Relaxed structures from a DFT study of Al on Si's site at the Frank partial of interstitial type in Si (Fd-3m)

They can include metastable forms and reference structures, such as a clean host or a free molecule. Learned potentials proposed many of the starting structures, and made any amorphous part.

The defect in the dipole's cell (AlSi623), relaxed in r2SCAN:
624
Lattice="20.0514 -20.3168 -0.0005 20.2121 20.3168 -0.0013 0 0 15.3992" pbc="T T T"
Si 25.359 -12.391 0.021
Si 18.646 -9.76 0.018
Si 14.119 -9.159 0.002
Si 20.894 -9.013 0.039
Si 14.135 -6.77 0.042
Si 25.569 6.778 0.041
Si 18.798 9.019 0.039
Si 25.579 9.171 0.002
Si 21.047 9.769 0.017
Si 14.334 12.402 0.022
Si 25.372 -10.047 0.059
Si 27.658 -9.517 0.103
Si 27.653 -7.134 0.119
Si 20.916 -6.664 0.08
Si 29.92 -6.555 0.132
Si 23.193 -5.98 0.101
Si 16.369 -5.897 0.067
Si 23.234 -3.609 0.141
Si 16.382 -3.517 0.118
Si 11.798 -2.815 0.12
Si 18.66 -2.737 0.129
Si 21.041 2.751 0.128
Al 27.916 2.793 0.119
Si 23.321 3.525 0.117
Si 16.45 3.604 0.14
Si 23.332 5.906 0.066
Si 16.495 5.98 0.1
Si 9.775 6.562 0.132
Si 18.774 6.668 0.079
Si 12.041 7.143 0.12
Si 12.036 9.526 0.103
Si 14.322 10.057 0.059
Si 29.934 -4.158 0.179
Si 25.512 -2.901 0.169
Si 18.712 -0.365 0.192
Si 20.987 0.378 0.193
Si 14.164 2.895 0.168
Si 9.757 4.163 0.177
Si 25.521 -0.495 0.287
Si 14.174 0.473 0.279
Si 11.914 -0.296 0.424
Si 27.779 0.238 0.448
Si 8.3 -1.342 1.471
Si 31.368 1.369 1.467
Si 6.012 -1.137 1.596
Si 33.657 1.157 1.601
Si 35.837 -1.942 1.737
Si 33.727 -1.107 1.652
Si 5.954 1.125 1.657
Si 3.845 1.957 1.738
Si 37.811 1.981 1.732
Si 22.085 18.349 1.73
Si 19.938 19.16 1.747
Si 19.745 -19.146 1.75
Si 17.564 -15.994 1.834
Si 6.383 -4.77 1.839
Si 8.502 -3.638 1.838
Si 31.204 3.676 1.82
Si 33.323 4.785 1.846
Si 22.129 16.008 1.833
Si 24.119 -16.059 1.869
Si 19.758 -15.203 1.853
Si 13.086 -13.205 1.866
Si 26.442 -13.25 1.946
Si 19.754 -12.872 1.897
Si 15.266 -12.23 1.887
Si 21.988 -12.144 1.92
Si 15.274 -9.873 1.925
Si 10.806 -9.577 1.889
Si 17.501 -9.017 1.947
Si 10.855 -7.197 1.887
Si 33.327 -4.727 1.898
Si 35.624 -4.244 1.869
Si 6.364 4.741 1.899
Si 28.836 7.205 1.878
Si 22.195 9.028 1.945
Si 28.885 9.585 1.89
Si 24.423 9.886 1.923
Si 17.704 12.154 1.919
Si 24.429 12.243 1.885
Si 19.939 12.883 1.896
Si 26.612 13.22 1.864
Si 13.251 13.262 1.946
Si 19.934 15.214 1.852
Si 28.739 -10.437 2.031
Si 22.008 -9.81 1.962
Si 24.284 -9.184 1.987
Si 30.999 -7.492 2.042
Si 24.304 -6.822 2.023
Si 17.517 -6.656 1.988
Si 26.584 -6.203 2.049
Si 12.976 -6.033 1.97
Si 19.779 -5.882 2.008
Si 12.966 -3.596 2.035
Si 15.226 -2.737 2.05
Si 19.883 3.527 2.049
Si 19.916 5.892 2.007
Si 26.711 6.038 1.983
Si 13.107 6.208 2.048
Si 22.18 6.665 1.986
Si 15.388 6.828 2.022
Si 8.695 7.498 2.042
Si 15.409 9.192 1.986
Si 17.685 9.819 1.961
Si 10.956 10.445 2.032
Si 26.618 -3.799 2.084
Si 19.811 -3.518 2.05
Si 22.098 -2.788 2.068
Si 22.127 -0.41 2.125
Si 17.57 0.421 2.124
Si 17.595 2.799 2.068
Si 24.461 2.754 2.068
Si 10.791 3.156 2.136
Si 26.701 3.612 2.067
Si 13.07 3.801 2.083
Si 28.902 -3.171 2.152
Si 15.303 -0.341 2.177
Si 24.392 0.352 2.174
Si 28.807 -0.752 2.429
Si 10.877 0.718 2.424
Si 8.826 -0.072 3.333
Si 30.85 0.085 3.325
Si 5.034 -1.927 3.543
Si 34.648 1.942 3.544
Si 32.528 -1.578 3.573
Si 2.879 -1.158 3.645
Si 36.802 1.173 3.646
Si 7.155 1.595 3.577
Si 20.759 -18.342 3.679
Si 36.839 -1.141 3.66
Si 2.845 1.156 3.663
Si 18.926 18.354 3.677
Si 20.833 -15.999 3.774
Si 23.05 -15.261 3.797
Si 16.477 -15.228 3.769
Si 16.433 -12.905 3.808
Si 23.079 -12.947 3.842
Si 18.645 -12.098 3.826
Si 11.954 -10.234 3.815
Si 9.706 -6.543 3.802
Si 5.18 -4.217 3.754
Si 9.727 -4.152 3.787
Si 32.247 -3.867 3.819
Si 7.444 3.881 3.82
Si 29.962 4.165 3.77
Si 34.524 4.234 3.758
Si 29.985 6.557 3.796
Si 32.121 7.717 3.792
Si 27.738 10.248 3.814
Si 21.05 12.11 3.825
Si 27.783 12.613 3.794
Si 23.262 12.92 3.805
Si 16.614 12.959 3.841
Si 23.224 15.242 3.764
Si 16.641 15.274 3.796
Si 18.859 16.012 3.773
Si 25.359 -12.391 3.871
Si 25.372 -10.048 3.91
Si 18.649 -9.757 3.868
Si 14.114 -9.166 3.852
Si 20.897 -9.009 3.89
Si 14.133 -6.774 3.892
Si 20.921 -6.658 3.929
Si 16.366 -5.9 3.917
Si 23.328 5.91 3.917
Si 18.774 6.668 3.928
Si 25.56 6.799 3.891
Si 18.797 9.02 3.889
Si 25.574 9.187 3.858
Si 21.046 9.769 3.866
Si 14.322 10.057 3.909
Si 14.334 12.402 3.871
Si 27.658 -9.518 3.954
Si 27.653 -7.136 3.97
Si 29.922 -6.563 3.987
Si 23.2 -5.97 3.951
Si 29.936 -4.17 4.036
Si 23.243 -3.594 3.99
Si 16.38 -3.519 3.968
Si 25.529 -2.885 4.018
Si 11.798 -2.814 3.97
Si 18.658 -2.739 3.979
Si 18.708 -0.367 4.043
Si 20.983 0.377 4.042
Si 21.024 2.75 3.986
Si 27.876 2.837 3.977
Si 14.164 2.895 4.017
Si 23.296 3.526 3.972
Si 16.45 3.604 3.99
Si 9.758 4.163 4.027
Si 16.494 5.98 3.95
Si 9.775 6.562 3.982
Si 12.041 7.143 3.969
Si 12.037 9.526 3.953
Si 25.519 -0.463 4.127
Si 14.174 0.473 4.129
Si 11.914 -0.296 4.274
Si 27.781 0.307 4.269
Si 8.3 -1.341 5.321
Si 31.38 1.352 5.317
Si 6.012 -1.137 5.445
Si 33.668 1.153 5.447
Si 33.731 -1.111 5.502
Si 5.954 1.126 5.507
Si 19.746 -19.146 5.6
Si 35.84 -1.944 5.587
Si 3.845 1.957 5.588
Si 37.811 1.981 5.581
Si 22.085 18.35 5.58
Si 19.937 19.16 5.597
Si 24.12 -16.059 5.719
Si 17.569 -15.994 5.687
Si 19.762 -15.202 5.705
Si 13.081 -13.208 5.714
Si 19.756 -12.871 5.747
Si 15.264 -12.232 5.736
Si 10.807 -9.578 5.739
Si 10.855 -7.197 5.737
Si 6.383 -4.769 5.689
Si 33.328 -4.727 5.747
Si 35.625 -4.245 5.718
Si 8.501 -3.638 5.688
Si 31.185 3.653 5.676
Si 6.365 4.74 5.748
Si 33.307 4.782 5.684
Si 28.838 7.209 5.732
Si 28.885 9.589 5.738
Si 24.426 12.25 5.737
Si 19.939 12.884 5.745
Si 26.611 13.222 5.714
Si 19.934 15.215 5.702
Si 22.129 16.009 5.682
Si 26.442 -13.25 5.795
Si 21.99 -12.142 5.77
Si 15.272 -9.875 5.774
Si 22.01 -9.807 5.811
Si 24.286 -9.18 5.836
Si 17.5 -9.018 5.796
Si 17.518 -6.656 5.838
Si 12.975 -6.034 5.82
Si 26.715 6.046 5.817
Si 22.177 6.668 5.837
Si 22.192 9.03 5.796
Si 15.408 9.192 5.836
Si 17.684 9.819 5.81
Si 24.418 9.895 5.776
Si 17.704 12.155 5.769
Si 13.252 13.262 5.796
Si 28.74 -10.438 5.882
Si 31 -7.495 5.895
Si 24.307 -6.817 5.872
Si 26.588 -6.198 5.898
Si 19.78 -5.881 5.858
Si 26.622 -3.79 5.934
Si 12.966 -3.597 5.885
Si 19.812 -3.517 5.9
Si 22.1 -2.786 5.918
Si 15.225 -2.737 5.9
Si 24.466 2.75 5.899
Si 17.588 2.798 5.92
Si 19.873 3.528 5.903
Si 26.731 3.605 5.893
Si 13.069 3.8 5.932
Si 19.913 5.893 5.858
Si 13.107 6.208 5.897
Si 15.387 6.828 5.872
Si 8.695 7.498 5.892
Si 10.957 10.443 5.884
Si 28.901 -3.145 5.988
Si 22.125 -0.409 5.974
Si 15.302 -0.341 6.027
Si 17.568 0.421 5.975
Si 24.392 0.353 6.026
Si 10.79 3.156 5.986
Si 28.808 -0.705 6.272
Si 10.877 0.718 6.273
Si 8.826 -0.071 7.183
Si 30.858 0.087 7.185
Si 5.034 -1.926 7.393
Si 32.532 -1.579 7.423
Si 7.154 1.595 7.427
Si 34.648 1.94 7.394
Si 20.759 -18.341 7.529
Si 2.879 -1.158 7.495
Si 36.839 -1.141 7.511
Si 2.845 1.155 7.513
Si 36.804 1.173 7.496
Si 18.926 18.354 7.528
Si 20.839 -15.999 7.623
Si 23.054 -15.26 7.647
Si 16.468 -15.229 7.614
Si 5.18 -4.215 7.604
Si 9.726 -4.152 7.636
Si 29.966 4.164 7.631
Si 34.51 4.232 7.6
Si 29.985 6.557 7.649
Si 32.121 7.717 7.643
Si 27.783 12.613 7.643
Si 23.222 15.246 7.614
Si 16.642 15.273 7.646
Si 18.86 16.012 7.623
Si 16.432 -12.906 7.657
Si 23.08 -12.946 7.691
Si 25.36 -12.39 7.721
Si 18.644 -12.098 7.675
Si 11.954 -10.234 7.665
Si 18.649 -9.757 7.717
Si 14.115 -9.167 7.702
Si 20.897 -9.008 7.739
Si 14.133 -6.774 7.741
Si 9.706 -6.543 7.651
Si 32.249 -3.867 7.669
Si 7.444 3.881 7.67
Si 25.562 6.788 7.74
Si 18.796 9.021 7.739
Si 25.576 9.181 7.701
Si 21.044 9.771 7.717
Si 27.738 10.247 7.664
Si 21.048 12.112 7.675
Si 14.335 12.402 7.721
Si 23.259 12.926 7.656
Si 16.615 12.959 7.691
Si 25.374 -10.045 7.759
Si 27.659 -9.516 7.803
Si 27.654 -7.132 7.82
Si 20.922 -6.657 7.779
Si 29.92 -6.551 7.832
Si 23.201 -5.968 7.801
Si 16.367 -5.899 7.767
Si 23.244 -3.592 7.841
Si 16.381 -3.519 7.818
Si 11.797 -2.815 7.819
Si 18.659 -2.738 7.829
Si 21.032 2.75 7.828
Si 27.891 2.83 7.819
Si 23.312 3.529 7.817
Si 16.444 3.604 7.84
Si 23.327 5.911 7.766
Si 16.492 5.981 7.8
Si 9.776 6.561 7.832
Si 18.771 6.67 7.779
Si 12.041 7.141 7.82
Si 12.037 9.523 7.803
Si 14.322 10.057 7.759
Si 29.934 -4.151 7.879
Si 25.53 -2.882 7.869
Si 18.709 -0.366 7.892
Si 20.984 0.377 7.892
Si 14.16 2.894 7.867
Si 9.757 4.163 7.877
Si 25.518 -0.46 7.981
Si 14.173 0.473 7.979
Si 11.913 -0.297 8.124
Si 27.779 0.309 8.128
Si 8.299 -1.341 9.17
Si 31.384 1.357 9.174
Si 6.012 -1.136 9.296
Si 33.671 1.153 9.3
Si 19.745 -19.146 9.45
Si 35.839 -1.944 9.437
Si 33.729 -1.11 9.355
Si 5.954 1.126 9.357
Si 3.845 1.957 9.438
Si 37.811 1.981 9.431
Si 22.085 18.35 9.431
Si 19.938 19.16 9.448
Si 17.571 -15.994 9.529
Si 19.763 -15.202 9.55
Si 6.383 -4.768 9.538
Si 8.501 -3.638 9.538
Si 31.188 3.657 9.537
Si 33.31 4.783 9.534
Si 22.129 16.01 9.534
Si 24.12 -16.059 9.57
Si 13.082 -13.206 9.565
Si 26.442 -13.25 9.645
Si 19.756 -12.87 9.595
Si 15.265 -12.231 9.585
Si 21.991 -12.142 9.618
Si 15.273 -9.874 9.624
Si 10.807 -9.577 9.589
Si 17.501 -9.017 9.645
Si 10.855 -7.197 9.586
Si 33.328 -4.727 9.598
Si 35.625 -4.245 9.568
Si 6.364 4.74 9.599
Si 28.838 7.209 9.585
Si 22.192 9.03 9.644
Si 28.885 9.59 9.588
Si 24.418 9.895 9.619
Si 17.704 12.155 9.619
Si 24.426 12.25 9.582
Si 19.939 12.884 9.596
Si 26.611 13.223 9.563
Si 13.252 13.262 9.645
Si 19.935 15.215 9.553
Si 28.74 -10.438 9.731
Si 22.011 -9.807 9.661
Si 24.286 -9.179 9.686
Si 31 -7.492 9.739
Si 24.308 -6.816 9.722
Si 17.518 -6.656 9.688
Si 26.588 -6.197 9.748
Si 12.976 -6.034 9.669
Si 19.78 -5.88 9.707
Si 12.966 -3.597 9.734
Si 19.812 -3.517 9.75
Si 15.225 -2.737 9.749
Si 19.873 3.528 9.745
Si 26.731 3.607 9.725
Si 19.913 5.893 9.706
Si 26.715 6.048 9.67
Si 13.107 6.207 9.748
Si 22.176 6.668 9.687
Si 15.387 6.828 9.722
Si 8.695 7.498 9.742
Si 15.408 9.192 9.686
Si 17.684 9.819 9.662
Si 10.956 10.445 9.73
Si 26.624 -3.789 9.785
Si 28.903 -3.143 9.839
Si 22.101 -2.786 9.769
Si 22.124 -0.409 9.825
Si 17.569 0.421 9.824
Si 17.588 2.798 9.765
Si 24.466 2.751 9.751
Si 10.79 3.156 9.837
Si 13.069 3.8 9.784
Si 15.302 -0.341 9.876
Si 24.391 0.353 9.88
Si 28.808 -0.703 10.133
Si 10.877 0.717 10.123
Si 8.826 -0.072 11.033
Si 30.857 0.096 11.043
Si 5.035 -1.927 11.243
Si 34.649 1.942 11.248
Si 32.527 -1.576 11.275
Si 2.88 -1.158 11.346
Si 36.803 1.173 11.347
Si 7.155 1.595 11.277
Si 20.758 -18.341 11.379
Si 36.839 -1.142 11.361
Si 2.845 1.156 11.364
Si 34.53 4.236 11.442
Si 18.926 18.354 11.377
Si 20.833 -15.999 11.473
Si 23.05 -15.261 11.497
Si 16.482 -15.226 11.457
Si 16.435 -12.904 11.505
Si 23.079 -12.947 11.541
Si 18.646 -12.097 11.524
Si 11.954 -10.233 11.515
Si 9.706 -6.542 11.501
Si 5.181 -4.217 11.454
Si 9.727 -4.151 11.486
Si 32.248 -3.867 11.519
Si 7.444 3.881 11.52
Si 29.967 4.165 11.489
Si 29.987 6.558 11.502
Si 32.122 7.718 11.493
Si 25.573 9.188 11.544
Si 27.737 10.25 11.513
Si 21.05 12.11 11.525
Si 27.783 12.614 11.492
Si 23.262 12.92 11.506
Si 16.614 12.959 11.541
Si 23.224 15.242 11.464
Si 16.642 15.274 11.497
Si 18.859 16.012 11.473
Si 25.359 -12.391 11.57
Si 25.373 -10.047 11.608
Si 18.65 -9.757 11.567
Si 14.115 -9.166 11.552
Si 20.898 -9.008 11.588
Si 14.133 -6.774 11.591
Si 20.922 -6.657 11.629
Si 16.367 -5.899 11.616
Si 23.327 5.91 11.615
Si 16.494 5.98 11.65
Si 18.773 6.668 11.629
Si 25.559 6.801 11.588
Si 18.797 9.02 11.589
Si 21.046 9.769 11.567
Si 14.321 10.058 11.609
Si 14.334 12.402 11.571
Si 27.658 -9.518 11.652
Si 27.653 -7.135 11.669
Si 29.921 -6.558 11.678
Si 23.201 -5.969 11.65
Si 29.935 -4.163 11.725
Si 23.244 -3.593 11.691
Si 16.38 -3.519 11.667
Si 25.531 -2.883 11.72
Si 11.798 -2.814 11.669
Si 18.658 -2.738 11.678
Si 18.71 -0.366 11.742
Si 20.985 0.377 11.744
Si 21.024 2.75 11.671
Si 27.877 2.842 11.661
Si 14.164 2.894 11.718
Si 23.296 3.526 11.664
Si 16.45 3.604 11.69
Si 9.757 4.163 11.727
Si 9.775 6.562 11.682
Si 12.041 7.143 11.669
Si 12.036 9.526 11.653
Si 25.517 -0.461 11.833
Si 14.174 0.473 11.829
Si 11.914 -0.296 11.974
Si 27.775 0.311 11.987
Si 8.3 -1.342 13.02
Si 31.378 1.371 13.032
Si 6.012 -1.137 13.145
Si 33.728 -1.108 13.205
Si 5.954 1.125 13.207
Si 33.665 1.156 13.152
Si 19.745 -19.145 13.3
Si 35.838 -1.943 13.287
Si 3.845 1.958 13.288
Si 37.81 1.981 13.282
Si 22.085 18.349 13.28
Si 19.938 19.16 13.297
Si 24.119 -16.059 13.419
Si 17.565 -15.994 13.383
Si 19.759 -15.203 13.402
Si 13.089 -13.201 13.413
Si 19.754 -12.871 13.446
Si 15.269 -12.228 13.433
Si 10.806 -9.576 13.438
Si 10.855 -7.197 13.436
Si 6.383 -4.77 13.388
Si 33.327 -4.727 13.448
Si 35.624 -4.245 13.418
Si 8.502 -3.639 13.388
Si 31.22 3.68 13.385
Si 6.363 4.741 13.448
Si 33.333 4.79 13.369
Si 28.836 7.21 13.436
Si 28.884 9.589 13.436
Si 24.429 12.244 13.435
Si 19.939 12.883 13.446
Si 26.612 13.22 13.414
Si 19.935 15.214 13.402
Si 22.129 16.008 13.383
Si 26.442 -13.25 13.495
Si 21.989 -12.144 13.468
Si 15.275 -9.872 13.473
Si 22.009 -9.809 13.511
Si 24.285 -9.182 13.535
Si 17.502 -9.016 13.495
Si 17.518 -6.655 13.537
Si 12.976 -6.033 13.519
Si 26.71 6.044 13.503
Si 22.179 6.666 13.538
Si 22.194 9.028 13.495
Si 15.409 9.192 13.536
Si 17.685 9.819 13.511
Si 24.422 9.887 13.474
Si 17.704 12.155 13.469
Si 13.251 13.262 13.495
Si 28.739 -10.437 13.581
Si 30.998 -7.491 13.591
Si 24.305 -6.82 13.572
Si 26.586 -6.2 13.597
Si 19.779 -5.881 13.557
Si 26.624 -3.795 13.635
Si 12.966 -3.596 13.584
Si 19.812 -3.517 13.599
Si 22.099 -2.787 13.619
Si 15.226 -2.737 13.599
Si 17.594 2.799 13.618
Si 24.465 2.755 13.581
Si 19.882 3.528 13.599
Si 26.706 3.623 13.552
Si 13.07 3.801 13.633
Si 19.916 5.892 13.557
Si 13.107 6.208 13.597
Si 15.388 6.828 13.572
Si 8.695 7.498 13.591
Si 10.956 10.446 13.581
Si 28.908 -3.157 13.678
Si 22.131 -0.409 13.676
Si 15.303 -0.341 13.726
Si 17.57 0.422 13.674
Si 24.398 0.354 13.736
Si 10.791 3.156 13.686
Si 28.8 -0.736 13.983
Si 10.877 0.718 13.973
Si 8.826 -0.072 14.883
Si 30.842 0.088 14.885
Si 5.035 -1.927 15.092
Si 32.523 -1.574 15.123
Si 7.155 1.595 15.126
Si 34.645 1.942 15.099
Si 20.759 -18.341 15.228
Si 2.88 -1.158 15.195
Si 36.839 -1.141 15.21
Si 2.845 1.156 15.213
Si 36.8 1.174 15.197
Si 18.925 18.354 15.227
Si 20.833 -15.999 15.323
Si 23.05 -15.261 15.347
Si 16.47 -15.229 15.314
Si 5.18 -4.217 15.303
Si 9.727 -4.153 15.336
Si 30.003 4.219 15.315
Si 34.514 4.235 15.301
Si 30.015 6.58 15.345
Si 32.133 7.737 15.341
Si 27.784 12.61 15.343
Si 23.224 15.241 15.314
Si 16.641 15.274 15.346
Si 18.859 16.012 15.322
Si 16.431 -12.907 15.357
Si 23.079 -12.947 15.391
Si 18.643 -12.1 15.375
Si 11.962 -10.222 15.365
Si 9.706 -6.544 15.351
Si 32.247 -3.865 15.369
Si 7.444 3.881 15.37
Si 27.739 10.244 15.364
Si 21.05 12.11 15.374
Si 23.262 12.92 15.356
Si 16.614 12.959 15.391
